Relaxed structures: Cmcm ZrSi2(010) on Pm-3m ScRh3(100)

9 cells of ZrSi2(010) on 8 of ScRh3(100), with [100] along [011]; the film is strained by +0.1% and −0.4% in the plane and +0.3% along its normal. The learned potential PET-MAD placed the film on the substrate, for up to three pairs of terminations. DFT then relaxed up to 6 Å on each side of the interface, with the rest of the substrate held and the rest of the film rigid, and the same atoms of each slab alone.

The strained slab of Cmcm ZrSi2(010) alone (72 Si and 36 Zr atoms), relaxed in r2SCAN+rVV10:
108
Lattice="7.7817 7.7817 0 -7.7817 7.7817 0 0 0 26.88" pbc="T T F"
Si 0.006 7.776 6.896
Si 0.004 12.955 6.894
Si 0.008 2.583 6.97
Zr 0.005 5.188 7.646
Zr 0.007 10.367 7.641
Zr 0.006 15.542 7.642
Zr -2.553 2.566 7.718
Zr 2.57 2.603 7.715
Zr -2.542 7.754 7.715
Zr 2.553 7.79 7.715
Zr -2.544 12.937 7.71
Zr 2.55 12.973 7.715
Si -2.571 5.173 8.334
Si 2.582 5.183 8.334
Si -5.202 7.774 8.326
Si 5.212 7.764 8.329
Si -2.563 10.361 8.339
Si 2.577 10.368 8.343
Si 1.214 1.402 9.699
Si -1.201 3.765 9.703
Si 1.213 6.588 9.706
Si -1.196 8.951 9.704
Si 1.212 11.776 9.709
Si -1.203 14.14 9.704
Si -3.887 6.475 9.857
Si 3.899 9.066 9.858
Si -3.884 11.662 9.859
Zr 1.319 3.945 10.704
Zr -1.307 6.408 10.704
Zr -6.464 6.54 10.703
Zr 3.898 6.474 10.669
Zr 6.477 9.001 10.702
Zr -3.885 9.068 10.669
Zr 1.32 9.133 10.705
Zr -1.307 11.595 10.705
Zr 3.897 11.661 10.67
Si 0.008 2.583 12.819
Si -2.586 5.177 12.819
Si 0.005 5.176 12.819
Si 2.602 5.177 12.819
Si -5.18 7.771 12.819
Si -2.588 7.77 12.819
Si 0.008 7.771 12.819
Si 2.599 7.77 12.819
Si 5.196 7.771 12.819
Si -5.182 10.364 12.819
Si -2.586 10.365 12.819
Si 0.005 10.364 12.819
Si 2.602 10.365 12.819
Si 5.193 10.364 12.819
Si -2.588 12.958 12.819
Si 0.008 12.959 12.819
Si 2.599 12.958 12.819
Si 0.005 15.552 12.819
Zr -1.293 3.879 14.96
Zr -3.887 6.473 14.96
Zr 1.301 6.473 14.96
Zr -6.481 9.067 14.96
Zr -1.293 9.067 14.96
Zr 3.895 9.067 14.96
Zr -3.887 11.661 14.96
Zr 1.301 11.661 14.96
Zr -1.293 14.255 14.96
Si 1.302 3.878 15.763
Si -1.292 6.472 15.763
Si 3.896 6.472 15.763
Si -3.886 9.066 15.763
Si 1.302 9.066 15.763
Si 6.49 9.066 15.763
Si -1.292 11.659 15.763
Si 3.896 11.659 15.763
Si 1.302 14.253 15.763
Si 0.007 5.175 17.318
Si -2.587 7.769 17.318
Si 2.6 7.769 17.318
Si -5.181 10.363 17.318
Si 0.007 10.363 17.318
Si 5.194 10.363 17.318
Si -2.587 12.957 17.318
Si 2.6 12.957 17.318
Si 0.007 15.551 17.318
Zr 0.006 2.581 18.065
Zr -2.588 5.174 18.065
Zr 2.6 5.174 18.065
Zr -5.182 7.768 18.065
Zr 0.006 7.768 18.065
Zr 5.194 7.768 18.065
Zr -2.588 10.362 18.065
Zr 2.6 10.362 18.065
Zr 0.006 12.956 18.065
Si -1.291 3.882 20.242
Si 1.309 3.872 20.24
Si -3.885 6.476 20.242
Si -1.285 6.466 20.24
Si 1.303 6.476 20.242
Si 3.903 6.466 20.24
Si -6.479 9.07 20.242
Si -3.879 9.06 20.24
Si -1.291 9.07 20.242
Si 1.309 9.06 20.24
Si 3.897 9.07 20.242
Si 6.497 9.06 20.24
Si -3.885 11.664 20.242
Si -1.285 11.654 20.24
Si 1.303 11.664 20.242
Si 3.903 11.654 20.24
Si 1.309 14.248 20.24
Si -1.291 14.258 20.242
